Crystal record: TiMnS8 (P422)

TiMnS8 was built from TiTe4 (P4/mcc; itself a constructed crystal) by replacing 50% of the Ti by Mn in an ordered pattern, then replacing Te by S.

Method
Structure relaxed by r2SCAN in our DFT code. Relaxed separately: PBEsol (VASP) and the machine-learned potential MACE-MPA-0.

Computing times, on virtual CPUs of a shared AMD EPYC server
Method | k-points | One run
r2SCAN (our DFT code) | 6×6×6 | 74 s on 1 CPU
r2SCAN (VASP) | 6×6×6 | not given
PBEsol (VASP) | 6×6×6 | not given
mTASK (VASP) | 6×6×6 | not given
r2SCAN+rVV10 (VASP) | 6×6×6 | not given
r2SCAN+SOC (VASP) | 6×6×6 | not given
MACE-MPA-0 | n/a | under 1 s on 1 CPU
PBEsol+DMFT (w2dynamics) | 6×6×6 | not given
One run is the wall time to compute the 10-atom cell from scratch, at fixed geometry with those k-points, plus any analysis of its bands, orbitals and charges, which differs between methods. DMFT's k-points and times are for primitive cells, which can have fewer atoms, and one run covers its bands and all the iterations of its loop.

The properties listed below are for a state with no moment on Mn. The formation energy's elemental references include antiferromagnetic fcc Mn and the S8 molecule. The density of states is a broadened average over interpolated bands, and can be 20% or more from the value at the Fermi level itself.

Structure
The crystal is tetragonal (P422). Its primitive cell in POSCAR format:
TiMnS8
1.0
5.3537 0 0
0 5.3537 0
0 0 6.0577
Mn Ti S
1 1 8
Direct
0 0 0.25
0 0 0.75
0.1254 0.3444 0.012
0.8746 0.6556 0.012
0.6556 0.1254 0.012
0.3444 0.8746 0.012
0.1254 0.6556 0.488
0.8746 0.3444 0.488
0.6556 0.8746 0.488
0.3444 0.1254 0.488

Properties
Formation energy (eV/atom): r2SCAN gives −0.384, PBEsol gives −0.468, MACE-MPA-0 gives −0.321
Volume per atom (Å³): r2SCAN gives 17.36, PBEsol gives 16.54, MACE-MPA-0 gives 18.63
Bulk modulus (GPa): MACE-MPA-0 gives 48
Density of states at E_F (states/eV per atom): r2SCAN gives 0.24, PBEsol gives 0.24
Shear modulus (GPa): MACE-MPA-0 gives 20

It has no band gap in r2SCAN, and the states at the Fermi level are mainly Mn d and S p. Local-orbital LDA in the program CP2K disagrees on the shear modulus, giving 52 GPa. The hybrid HSE06 in the program VASP has no result, as it failed a test of convergence. Dynamical mean-field theory (PBEsol+DMFT in w2dynamics; U = 6 eV and J = 0.76 eV on Mn d; U = 3.7 eV and J = 0.57 eV on Ti d; a static U of 3 eV on S p) describes the paramagnet at 600 K. Such results depend on U and J, and some true Mott insulators stay metals. The paramagnet is a Fermi liquid. It has a mass enhancement of 1.5 and no large unscreened d moment.

Stability
At 0 K, local-orbital LDA in the program CP2K finds it unstable, with imaginary vibration at the zone centre (down to 144i cm⁻¹).